Relaxed surfaces of PtGe64 (R-3m)

Miller indices refer to the conventional cell with roughly a = 16.1 Å, c = 19.7 Å. A slab's termination, or an adsorbate's site, needn't be the most stable one. Unless it was free, the lattice is the bulk crystal's, which may come from another functional.

A (10-11) slab (64 Ge and 1 Pt atoms), relaxed in PBEsol with the first 32 atoms held:
65
Lattice="11.3987 0 0 -0.0009 11.3987 0 0 0 24.3575" pbc="T T F"
Ge 7.805 0.703 10.074
Ge 2.261 0.758 10.129
Ge 4.975 3.575 10.096
Ge 10.695 3.594 10.074
Ge 2.14 6.388 10.069
Ge 7.824 6.423 10.096
Ge 10.64 9.138 10.129
Ge 5.01 9.258 10.069
Ge 9.305 2.093 11.464
Ge 0.694 5.015 11.515
Ge 6.429 4.97 11.512
Ge 3.602 7.796 11.468
Ge 6.383 10.705 11.515
Ge 3.559 2.214 11.584
Ge 9.184 7.84 11.584
Ge 0.753 10.645 11.635
Ge 4.975 0.726 12.945
Ge 7.872 3.526 12.896
Ge 5.004 6.394 12.935
Ge 10.673 6.423 12.945
Ge 2.209 9.189 12.934
Ge 10.695 0.703 12.964
Ge 2.093 3.607 12.977
Ge 7.791 9.305 12.977
Ge 6.429 2.142 14.34
Ge 9.256 4.97 14.34
Ge 0.694 2.145 14.386
Ge 3.56 5.009 14.379
Ge 0.721 7.828 14.35
Ge 6.389 7.839 14.379
Ge 3.57 10.677 14.35
Ge 9.253 10.705 14.386
Ge 11.043 0.355 6.748
Ge 4.686 1.068 7.053
Ge 10.33 6.713 7.053
Ge 7.51 3.889 7.199
Ge 1.419 9.979 7.712
Ge 5.832 5.567 7.926
Ge 2.906 2.611 7.981
Ge 8.787 8.493 7.981
Ge 0.526 2.252 8.308
Ge 9.146 10.872 8.308
Ge 3.518 4.945 8.549
Ge 6.453 7.88 8.549
Ge 6.35 2.159 8.638
Ge 9.24 5.049 8.638
Ge 0.624 7.756 8.615
Ge 3.642 10.774 8.615
Pt 0.022 11.376 9.33
Ge 2.241 0.799 15.823
Ge 5.011 3.523 15.812
Ge 7.875 6.387 15.812
Ge 10.599 9.157 15.823
Ge 7.822 0.692 15.901
Ge 10.706 3.576 15.901
Ge 2.238 6.549 15.865
Ge 4.849 9.16 15.865
Ge 8.396 3.002 16.547
Ge 5.565 0.008 16.569
Ge 11.39 5.834 16.569
Ge 1.372 10.026 16.581
Ge 6.722 4.676 17.28
Ge 3.976 1.798 17.367
Ge 9.6 7.423 17.367
Ge 3.071 8.326 17.458

A (10-11) slab (64 Ge and 1 Pt atoms), relaxed in PBEsol:
65
Lattice="11.3987 0 0 -0.0009 11.3987 0 0 0 24.2458" pbc="T T F"
Ge 8.339 0.298 6.849
Ge 11.101 3.06 6.849
Ge 4.65 3.984 6.985
Ge 7.414 6.748 6.985
Ge 2.88 5.596 7.721
Ge 5.802 8.518 7.721
Ge 1.401 1.482 7.824
Ge 9.915 9.997 7.824
Ge 9.298 2.1 8.342
Ge 0.661 4.808 8.387
Ge 0.814 10.584 8.356
Ge 6.59 10.737 8.387
Ge 3.614 7.784 8.546
Ge 3.626 2.275 8.556
Ge 6.308 5.09 8.558
Ge 9.123 7.773 8.556
Ge 5.04 0.65 9.817
Ge 7.852 3.546 9.775
Ge 10.748 6.358 9.817
Ge 10.685 0.713 9.857
Ge 2.189 3.652 10.039
Ge 2.172 9.226 9.962
Ge 7.745 9.209 10.039
Ge 4.977 6.421 10.163
Ge 6.447 2.113 11.252
Ge 9.286 4.951 11.252
Ge 0.749 7.731 11.334
Ge 3.667 10.649 11.334
Ge 0.762 2.324 11.518
Ge 9.074 10.637 11.518
Ge 3.519 5.044 11.559
Ge 6.354 7.879 11.559
Pt 11.397 0.002 12.123
Ge 2.32 0.765 12.728
Ge 5.04 3.523 12.687
Ge 7.875 6.358 12.687
Ge 10.633 9.078 12.728
Ge 7.727 0.753 12.912
Ge 10.645 3.672 12.912
Ge 2.108 6.451 12.993
Ge 4.947 9.29 12.993
Ge 6.417 4.982 14.083
Ge 3.649 2.193 14.206
Ge 9.205 7.75 14.206
Ge 9.222 2.176 14.284
Ge 0.646 5.044 14.428
Ge 0.709 10.689 14.388
Ge 6.354 10.752 14.428
Ge 3.542 7.856 14.471
Ge 2.271 3.63 15.69
Ge 7.78 3.619 15.7
Ge 5.086 6.312 15.688
Ge 7.768 9.127 15.69
Ge 4.804 0.666 15.859
Ge 10.58 0.818 15.89
Ge 10.733 6.595 15.859
Ge 2.096 9.302 15.904
Ge 1.479 1.405 16.421
Ge 9.993 9.92 16.421
Ge 5.592 2.885 16.525
Ge 8.514 5.806 16.525
Ge 3.98 4.654 17.261
Ge 6.744 7.418 17.261
Ge 0.293 8.343 17.397
Ge 3.055 11.105 17.397

A (0001) slab (128 Ge and 2 Pt atoms), relaxed in PBEsol with the first 65 atoms held:
130
Lattice="16.1195 0 0 -8.0597 13.9599 0 0 0 25.029" pbc="T T F"
Ge 0 4.713 10.342
Ge -3.978 11.603 10.342
Ge 3.978 11.603 10.342
Ge 2.134 1.232 10.406
Ge 6.046 1.164 10.446
Ge 10.074 1.164 10.446
Ge 13.985 1.232 10.406
Ge 4.031 4.654 10.446
Ge 8.06 4.653 10.362
Ge 12.088 4.654 10.446
Ge 6.045 8.142 10.446
Ge 10.074 8.142 10.446
Ge -2 8.152 10.449
Ge 2 8.152 10.449
Ge 8.06 11.495 10.406
Ge 0 11.615 10.449
Pt 0 0 10.84
Ge 8.06 2.344 11.23
Ge -2.015 5.818 11.233
Ge 2.015 5.818 11.233
Ge 6.06 5.808 11.23
Ge 10.059 5.808 11.23
Ge -4.029 9.306 11.233
Ge 4.029 9.306 11.233
Ge -2.014 12.796 11.233
Ge 2.014 12.796 11.233
Ge 4.082 2.357 11.337
Ge 12.038 2.357 11.337
Ge 0 2.465 11.273
Ge 8.06 9.247 11.337
Ge 0 9.307 11.317
Ge -5.925 12.728 11.273
Ge 5.925 12.728 11.273
Ge 8.06 2.343 13.697
Ge 0 2.36 13.723
Ge -2.007 5.804 13.692
Ge 2.007 5.804 13.692
Ge 6.059 5.809 13.697
Ge 10.061 5.809 13.697
Ge -4.037 9.32 13.692
Ge 4.037 9.32 13.692
Ge -6.016 12.78 13.723
Ge -2.03 12.796 13.692
Ge 2.03 12.796 13.692
Ge 6.016 12.78 13.723
Ge 4.03 2.327 13.792
Ge 12.089 2.327 13.792
Ge 0 9.307 13.799
Ge 8.06 9.306 13.792
Ge 0 0 14.462
Ge 8.06 0.001 14.469
Ge 0 6.947 14.538
Ge -4.03 6.98 14.469
Ge 4.03 6.98 14.469
Ge -2.044 10.487 14.538
Ge 2.044 10.487 14.538
Ge -2.007 3.502 14.569
Ge 2.007 3.502 14.569
Ge 6.059 3.498 14.564
Ge 10.061 3.498 14.564
Ge 8.06 6.964 14.564
Ge -6.03 10.471 14.569
Ge 6.03 10.471 14.569
Ge -4.023 13.947 14.569
Ge 4.023 13.947 14.569
Ge -1.953 3.43 6.7
Ge 1.953 3.43 6.7
Ge -6.066 10.553 6.7
Ge 6.066 10.553 6.7
Ge -4.113 13.937 6.7
Ge 4.113 13.937 6.7
Ge 0 6.842 7.255
Ge -2.134 10.539 7.255
Ge 2.134 10.539 7.255
Ge 5.973 3.449 7.559
Ge 10.146 3.449 7.559
Ge 8.06 7.063 7.559
Ge 8.06 0.019 7.793
Ge 4.046 6.971 7.793
Ge 12.073 6.971 7.793
Ge 5.847 1.045 7.933
Ge 10.273 1.045 7.933
Ge 2.152 1.242 7.938
Ge 13.968 1.242 7.938
Ge 0 4.448 7.881
Ge 3.828 4.541 7.933
Ge 12.291 4.541 7.933
Ge 8.06 4.653 7.892
Ge -1.946 8.183 7.94
Ge 1.946 8.183 7.94
Ge 6.041 8.374 7.933
Ge 10.079 8.374 7.933
Ge 8.06 11.475 7.938
Ge 0 11.553 7.94
Ge -4.207 11.736 7.881
Ge 4.207 11.736 7.881
Ge 0 0 8.148
Ge 0 0 16.998
Ge 0 6.869 17.001
Ge -3.842 7.089 16.954
Ge 3.842 7.089 16.954
Ge -2.111 10.526 17.001
Ge 2.111 10.526 17.001
Ge 0 13.742 16.954
Ge -1.833 3.488 17.091
Ge 1.833 3.488 17.091
Ge 6.191 3.574 17.055
Ge 9.929 3.574 17.055
Ge 8.06 6.812 17.055
Ge -5.955 10.628 17.091
Ge 5.955 10.628 17.091
Ge -4.122 13.803 17.091
Ge 4.122 13.803 17.091
Ge 6.004 1.121 17.2
Ge 10.115 1.121 17.2
Ge 3.973 4.639 17.2
Ge 12.147 4.639 17.2
Ge 6.028 8.2 17.2
Ge 10.091 8.2 17.2
Pt 0 9.307 17.423
Ge 1.986 1.147 17.929
Ge 14.134 1.147 17.929
Ge 8.06 11.667 17.929
Ge 0 4.747 18.332
Ge -3.949 11.586 18.332
Ge 3.949 11.586 18.332
Ge 8.06 4.653 18.369
Ge -2.032 8.134 18.4
Ge 2.032 8.134 18.4
Ge 0 11.653 18.4
